Relaxed structures: amorphous Ge40Si11Se32.8Te16.2

A learned potential made each cell by melting and quenching, and set its density. DFT then relaxed only the atoms.

A cell of the glass (Ge32Se26Si9Te13), relaxed in r2SCAN-D3:
80
Lattice="13.249 0 0 0 13.249 0 0 0 13.249" pbc="T T T"
Ge 0.809 2.981 0.14
Ge 11.666 5.264 0.361
Se 11.238 10.811 0.387
Te 3.403 2.99 0.869
Ge 7.975 4.098 1.008
Se 1.574 9.983 1.171
Si 12.61 9.308 1.342
Se 12.384 0.758 1.437
Ge 8.99 8.051 1.524
Se 0.499 4.933 1.743
Ge 9.982 0.185 1.845
Si 6.593 7.871 1.819
Se 5.973 5.604 1.853
Se 4.056 12.514 1.875
Te 9.774 5.657 2.384
Si 2.048 11.745 2.685
Si 0.229 13.195 3.282
Se 9.387 2.037 3.437
Ge 12.51 3.367 3.407
Si 9.884 9.19 3.424
Ge 2.937 8.61 3.501
Se 12.154 8.614 3.477
Ge 9.916 11.626 3.518
Te 5.579 9.145 3.66
Se 1.254 1.88 4.181
Se 5.682 2.106 4.312
Se 7.659 12.085 4.342
Si 7.734 1.059 4.641
Se 2.624 10.811 4.672
Ge 12.002 12.041 4.843
Se 8.78 8.403 5.267
Se 12.874 4.884 5.462
Te 3.671 6.48 5.624
Se 7.237 5.059 5.946
Ge 10.405 4.962 6.116
Si 6.292 3.012 6.319
Te 11.403 0.81 6.414
Ge 13.227 10.461 6.38
Ge 0.362 2.655 6.548
Ge 2.379 4.466 6.772
Se 7.889 1.528 6.922
Ge 10.384 7.515 6.899
Te 5.6 9.492 7.606
Ge 11.22 9.798 7.702
Se 1.867 0.324 7.834
Ge 4.931 6.995 7.838
Te 8.892 11.258 7.82
Ge 12.958 12.448 7.93
Te 4.361 2.859 8.007
Ge 7.031 5.687 8.256
Te 10.96 3.631 8.564
Si 1.759 5.57 8.849
Se 13.176 6.879 8.826
Se 8.805 7.286 8.786
Ge 7.638 9.495 9.476
Se 2.142 10.245 9.485
Si 2.547 12.459 9.688
Te 5.101 12.636 9.663
Se 3.539 6.771 9.808
Ge 9.125 2.171 9.947
Ge 9.726 12.836 9.882
Ge 7.332 3.981 10.08
Ge 4.483 9.855 10.145
Se 11.771 9.916 10.062
Ge 12.162 12.303 10.336
Ge 12.072 5.311 10.444
Te 1.115 3.684 10.488
Ge 5.071 3.141 10.645
Ge 5.772 0.954 11.7
Se 8.443 11.938 11.681
Ge 3.562 4.783 11.901
Te 8.266 5.653 11.933
Te 1.47 13.169 11.883
Se 9.991 2.259 12.205
Ge 10.01 8.91 12.491
Ge 5.659 6.188 12.66
Se 12.281 7.644 12.981
Ge 3.728 0.554 13.101
Se 5.591 8.56 13.108
Ge 8.305 0.705 13.182

A cell of the glass (Ge32Se26Si9Te13), relaxed in r2SCAN-D3:
80
Lattice="13.249 0 0 0 13.249 0 0 0 13.249" pbc="T T T"
Ge 1.938 3.047 0.084
Ge 0.458 5.143 0.298
Ge 7.348 8.121 0.488
Ge 3.852 6.278 0.89
Te 6.336 10.796 0.952
Ge 1.25 9.176 1.148
Te 4.507 3.682 1.31
Te 0.834 11.893 1.414
Te 10.22 11.577 1.679
Ge 8.654 4.721 1.784
Ge 7.957 12.843 1.756
Te 10.677 3.001 2.139
Se 5.753 7.322 2.128
Ge 9.019 7.196 2.269
Ge 11.504 7.776 2.258
Se 1.087 2.442 2.587
Ge 13.202 5.95 2.561
Se 4.151 0.163 2.72
Si 2.552 11.858 3.247
Te 2.467 6.305 3.373
Ge 3.004 3.649 3.478
Se 3.462 9.774 3.481
Ge 12.117 12.142 3.529
Se 7.154 4.152 3.589
Ge 12.642 3.844 3.861
Se 7.627 0.137 4.087
Se 12.124 9.558 4.129
Ge 7.526 6.784 4.382
Si 5.432 13.131 4.612
Se 8.321 9.539 4.681
Ge 8.785 3.317 5.257
Se 1.646 12.264 5.308
Si 10.356 10.036 5.617
Ge 3 2.822 5.83
Ge 2.928 10.246 5.801
Se 10.36 12.291 5.965
Ge 5.126 11.308 6.232
Si 4.989 1.482 6.259
Se 0.455 6.904 6.265
Te 9.281 5.774 6.415
Ge 0.559 1.928 6.69
Se 5.68 7.743 6.785
Ge 6.993 9.747 6.805
Se 6.973 2.578 6.931
Se 12.07 3.743 7.171
Te 3.728 4.942 7.219
Ge 1.329 8.902 7.26
Ge 12.226 12.806 7.546
Se 10.741 8.905 7.556
Ge 7.16 6.244 7.962
Ge 0.097 5.474 8.144
Ge 12.688 10.333 8.121
Te 4.706 13.054 8.136
Ge 5.942 4.074 8.715
Se 1.517 2.065 9.042
Si 2.009 4.315 8.992
Se 2.822 8.358 9.041
Ge 8.306 10.063 9.076
Te 10.572 0.565 9.406
Se 8.225 7.562 9.765
Se 12.163 6.528 9.891
Ge 12.158 2.691 10.044
Se 5.869 10.323 10.263
Se 13.181 10.39 10.457
Si 1.546 8.795 10.889
Se 2.629 5.101 10.984
Ge 6.181 7.731 11.268
Se 6.602 0.478 11.543
Te 9.978 4.523 11.576
Ge 0.641 6.654 11.584
Se 9.164 10.827 11.741
Si 7.015 11.509 11.815
Te 6.156 4.771 11.952
Ge 10.628 12.892 12.281
Se 12.707 1.739 12.477
Se 2.901 9.532 12.513
Ge 8.429 1.105 12.977
Si 8.099 3.572 12.988
Si 11.807 3.707 13.16
Te 12.039 8.833 13.199

A cell of the glass (Ge32Se27Si9Te13), relaxed in r2SCAN-D3:
81
Lattice="13.3084 0 0 0 13.3084 0 0 0 13.3084" pbc="T T T"
Ge 5.148 3.476 0.048
Se 9.028 4.907 0.084
Se 3.936 12.98 0.071
Ge 3.173 2.021 0.575
Ge 6.699 5.331 0.944
Ge 1.848 10.177 0.992
Se 0.687 12.396 1.147
Ge 12.95 8.846 1.322
Ge 5.595 9.963 1.529
Te 3.731 6.561 1.701
Ge 12.77 6.309 1.865
Si 7.006 11.881 1.989
Te 7.878 8.672 2.19
Ge 8.721 1.579 2.42
Ge 10.97 11.725 2.483
Te 11.396 2.016 2.63
Se 5.738 0.39 2.707
Se 2.24 2.189 2.807
Si 1.589 6.568 3.103
Ge 6.355 6.763 3.102
Se 11.384 9.459 3.06
Ge 1.682 13.186 3.248
Se 8.77 12.562 3.484
Se 9.035 5.164 3.634
Se 5.621 3.556 3.832
Se 4.604 10.281 3.839
Si 4.164 12.461 3.9
Ge 11.475 4.542 3.992
Si 7.896 3.238 4.115
Ge 12.225 13.19 4.075
Te 1.593 8.635 4.541
Te 1.846 4.775 5.027
Ge 4.591 4.792 5.714
Se 4.06 13.265 5.998
Ge 10.548 3.444 6.091
Se 8.342 2.509 6.218
Te 7.533 10.488 6.161
Te 11.904 7.086 6.343
Te 4.925 7.367 6.38
Si 11.165 13.011 6.419
Ge 1.228 6.956 6.516
Se 11.933 1.791 7.26
Se 12.609 11.424 7.252
Ge 5.685 11.943 7.278
Ge 8.998 12.164 7.53
Te 4.594 3.307 7.805
Ge 10.704 5.257 7.769
Se 2.465 9.947 7.914
Se 7.174 0.18 8.376
Ge 8.462 6.311 8.402
Ge 2.858 7.575 8.48
Ge 6.073 7.484 8.776
Si 4.187 11.024 8.949
Ge 10.671 2.129 9.453
Ge 5.27 5.137 9.512
Se 9.714 11.031 9.54
Si 11.931 11.53 9.474
Se 12.088 4.386 9.597
Se 3.504 13.119 9.667
Se 7.697 4.388 9.831
Se 13.084 7.826 9.957
Se 9.382 7.448 10.435
Te 12.536 0.445 10.526
Se 2.291 3.171 10.517
Te 5.471 9.793 10.643
Si 12.908 9.867 10.939
Ge 11.743 6.245 11.432
Ge 5.572 12.908 11.405
Ge 3.902 4.664 11.53
Si 8.148 5.904 11.566
Se 1.767 10.292 11.731
Ge 1.945 12.899 11.811
Se 6.523 2.05 11.954
Se 6.277 6.867 12.338
Ge 2.722 6.801 12.378
Ge 1.103 2.367 12.47
Se 11.426 9.696 12.733
Te 8.24 12.09 13.035
Ge 8.752 1.522 13.05
Te 0.693 5.178 13.052
Ge 11.05 12.208 13.297

A cell of the glass (Ge33Se27Si9Te13), relaxed in r2SCAN-D3:
82
Lattice="13.3562 0 0 0 13.3562 0 0 0 13.3562" pbc="T T T"
Te 7.87 9.888 0.028
Si 2.002 8.552 0.723
Se 10.012 12.97 0.677
Te 5.774 13.113 1.118
Ge 13.013 5.936 1.177
Ge 11.774 9.657 1.165
Se 12.459 3.582 1.561
Se 2.195 10.547 1.813
Se 6.899 7.002 1.89
Ge 9.574 10.814 1.918
Se 7.271 3.338 2.092
Ge 6.239 10.618 2.084
Se 1.729 6.81 2.188
Ge 5.415 4.979 2.312
Te 11.127 7.342 2.395
Ge 4.875 8.408 2.544
Ge 0.01 10.644 2.831
Si 6.267 1.501 2.952
Se 0.004 13.034 3.259
Ge 10.918 0.364 3.831
Se 4.163 1.825 3.777
Se 7.927 10.863 3.768
Ge 8.137 7.8 3.965
Se 7.751 0.899 4.579
Se 11.805 2.518 4.754
Ge 5.155 5.387 4.853
Se 8.814 5.594 5.222
Te 5.683 8.064 5.199
Te 13.09 9.812 5.246
Ge 10.797 7.097 5.616
Te 2.637 5.661 5.826
Ge 0.064 12.485 5.803
Si 4.745 1.835 6.021
Si 6.377 0.152 6.296
Te 10.658 12.771 6.451
Ge 5.984 3.832 6.621
Ge 6.025 11.072 6.58
Se 11.99 5.229 6.735
Ge 10.698 2.092 6.795
Se 2.701 1.647 7.031
Ge 7.692 6.648 7.269
Te 9.162 9.015 7.253
Ge 8.347 3.127 7.362
Te 3.454 11.208 7.412
Ge 2.702 3.9 7.836
Ge 4.17 7.186 7.828
Se 7.686 0.793 8.138
Ge 4.857 4.815 8.639
Ge 7.292 10.519 8.736
Ge 12.346 2.385 8.781
Si 12.203 5.874 8.92
Se 13.223 0.16 9.106
Ge 8.483 4.952 9.059
Ge 0.64 4.282 9.176
Se 12.274 8.122 9.21
Ge 5.417 1.084 9.49
Te 2.132 7.652 9.496
Ge 9.835 8.509 9.876
Si 3.765 11.056 9.893
Te 6.434 8.305 10.047
Te 9.793 11.364 10.216
Si 10.459 5.102 10.348
Ge 6.508 4.296 10.412
Se 5.6 12.176 10.64
Si 3.996 8.843 10.66
Si 1.183 0.23 10.955
Te 10.816 2.64 11.049
Se 2.876 1.715 11.15
Se 1.824 11.422 11.079
Se 6.636 2.101 11.347
Ge 1.492 3.684 11.384
Ge 12.889 6.351 12.084
Se 10.355 6.356 12.24
Se 2.861 5.292 12.3
Se 6.29 5.578 12.37
Ge 8.017 12.471 12.447
Ge 11.411 11.631 12.508
Ge 12.945 2.783 12.729
Se 0.178 8.719 12.666
Se 0.047 0.405 12.97
Se 4.066 8.538 12.975
Ge 4.701 3.918 13.34

A cell of the glass (Ge32Se26Si9Te13), relaxed in r2SCAN-D3:
80
Lattice="13.249 0 0 0 13.249 0 0 0 13.249" pbc="T T T"
Ge 1.421 0.738 0.194
Se 1.867 3.12 0.2
Se 3.148 10.546 0.516
Ge 12.14 1.826 0.699
Se 8.663 8.416 0.701
Se 8.235 1.561 1.15
Ge 10.398 11.604 1.223
Se 7.194 5.019 1.278
Ge 10.817 6.856 1.338
Se 11.299 4.024 1.499
Ge 3.599 8.296 1.493
Te 12.887 10.819 1.503
Ge 10.323 0.664 1.92
Si 7.547 7.028 2.233
Ge 8.962 3.624 2.325
Ge 8.954 10.063 2.467
Ge 12.535 8.408 2.578
Ge 2.318 0.861 2.654
Se 2.189 5.313 2.734
Te 6.418 10.859 2.716
Ge 5.609 8.325 2.944
Ge 1.68 7.635 2.987
Te 4.18 2.545 3.575
Se 0.437 2.182 3.812
Se 8.836 6.862 4.083
Ge 8.086 2.017 4.2
Se 2.826 12.241 4.199
Se 10.225 0.786 4.326
Si 1.419 4.184 4.574
Te 12.247 5.115 4.944
Ge 9.155 9.199 4.886
Te 11.972 9.219 5.076
Si 3.884 0.68 5.243
Si 4.94 7.665 5.229
Se 5.588 5.461 5.284
Te 2.445 8.225 5.446
Ge 13.224 0.958 5.934
Se 5.841 0.071 6.167
Se 8.318 3.154 6.568
Ge 12.093 7.091 6.745
Te 6.23 9.238 6.694
Ge 2.457 3.794 6.795
Ge 12.096 3.118 6.877
Se 2.41 1.354 6.96
Ge 4.868 4.304 7.294
Se 9.777 6.432 7.33
Ge 6.229 2.171 7.387
Se 0.954 10.132 8.273
Ge 9.979 3.03 8.436
Te 10.28 0.206 8.499
Te 0.566 4.243 8.52
Ge 13.192 7.941 8.953
Ge 7.822 12.347 8.992
Se 10.828 9.316 9.078
Ge 5.5 8.497 9.207
Se 3.238 7.059 9.339
Si 9.652 7.33 9.416
Ge 6.656 1.249 9.647
Ge 5.422 4.87 9.781
Te 4.493 11.002 10.109
Se 7.586 7.378 10.329
Te 0.58 0.065 10.363
Se 3.594 3.269 10.418
Si 0.668 10.781 10.427
Ge 4.31 0.821 10.496
Te 7.628 3.442 10.561
Si 11.322 0.234 10.829
Se 10.925 6.019 10.784
Se 8.16 11.22 11.179
Ge 11.845 9.804 11.271
Si 2.665 7.658 11.472
Si 2.617 10.01 11.54
Se 10.963 2.209 11.81
Ge 10.342 11.605 12.012
Ge 11.915 7.576 12.37
Se 0.911 6.673 12.58
Ge 4.216 3.438 12.852
Se 4.336 6.955 12.898
Ge 5.654 11.247 12.886
Te 4.684 0.576 13.199

A cell of the glass (Ge32Se26Si8Te13), relaxed in r2SCAN-D3:
79
Lattice="13.2023 0 0 0 13.2023 0 0 0 13.2023" pbc="T T T"
Si 8.697 3.347 0.033
Ge 7.116 9.491 0.001
Se 12.771 1.183 0.155
Ge 13.041 8.348 0.187
Se 5.805 1.56 0.309
Se 10.748 4.452 0.252
Te 3.577 7.535 0.352
Ge 10.38 11.296 0.499
Se 7.167 4.805 0.788
Se 4.509 11.28 1.085
Ge 0.658 12.382 1.059
Te 9.152 1.405 1.655
Ge 9.114 6.132 1.675
Se 8.272 11.067 1.655
Ge 11.587 2.655 1.98
Ge 4.052 3.489 2.258
Se 11.934 11.49 2.404
Ge 12.996 9.182 2.536
Ge 2.436 12.27 2.934
Se 3.983 1.152 3.16
Se 5.662 6.498 3.48
Te 1.718 3.996 3.631
Ge 8.721 9.353 3.582
Te 2.196 9.391 3.674
Te 11.624 7.513 3.977
Ge 5.982 4.126 4.238
Se 6.223 10.008 4.253
Te 8.718 3.811 4.921
Te 0.519 13.162 4.915
Ge 2.513 1.819 4.987
Ge 9.354 1.153 5.124
Si 6.167 7.913 5.169
Ge 2.697 5.976 5.267
Se 9.876 10.835 5.261
Te 6.789 0.51 5.606
Se 8.26 7.1 5.61
Ge 1.562 10.837 5.813
Si 11.151 9.061 5.942
Te 4.704 4.587 6.63
Se 3.524 11.953 6.591
Ge 5.651 10.701 6.693
Se 0.744 5.232 6.793
Te 4.734 8.208 7.149
Ge 3.714 2.169 7.178
Si 9.745 7.735 7.267
Ge 13.114 9.617 7.259
Ge 7.73 2.982 7.439
Ge 10.639 5.494 7.62
Ge 7.635 12.211 7.736
Te 9.811 1.309 7.956
Ge 1.763 3.352 8.24
Ge 0.745 7.252 8.22
Se 8.655 4.974 8.983
Se 8.833 8.909 8.995
Ge 12.11 11.114 8.99
Te 0.213 1.464 9.142
Se 5.877 0.08 9.195
Se 2.806 6.817 9.507
Ge 2.425 13.11 9.554
Te 11.933 6.635 9.814
Ge 10.189 3.272 9.966
Ge 10.987 9.164 10.069
Si 2.477 4.599 10.164
Se 1.087 10.917 10.233
Se 4.513 3.699 10.625
Se 4.47 10.029 10.687
Si 5.846 11.871 10.941
Se 8.265 2.341 11.266
Se 7.923 11.13 11.442
Ge 1.472 7.065 11.916
Se 1.157 4.595 12.03
Se 2.662 0.473 12.148
Ge 10.404 0.386 12.57
Ge 10.86 9.132 12.563
Ge 1.043 10.482 12.646
Si 4.78 12.961 12.699
Ge 3.684 2.828 12.791
Se 8.965 7.68 12.792
Si 3.419 9.894 12.757
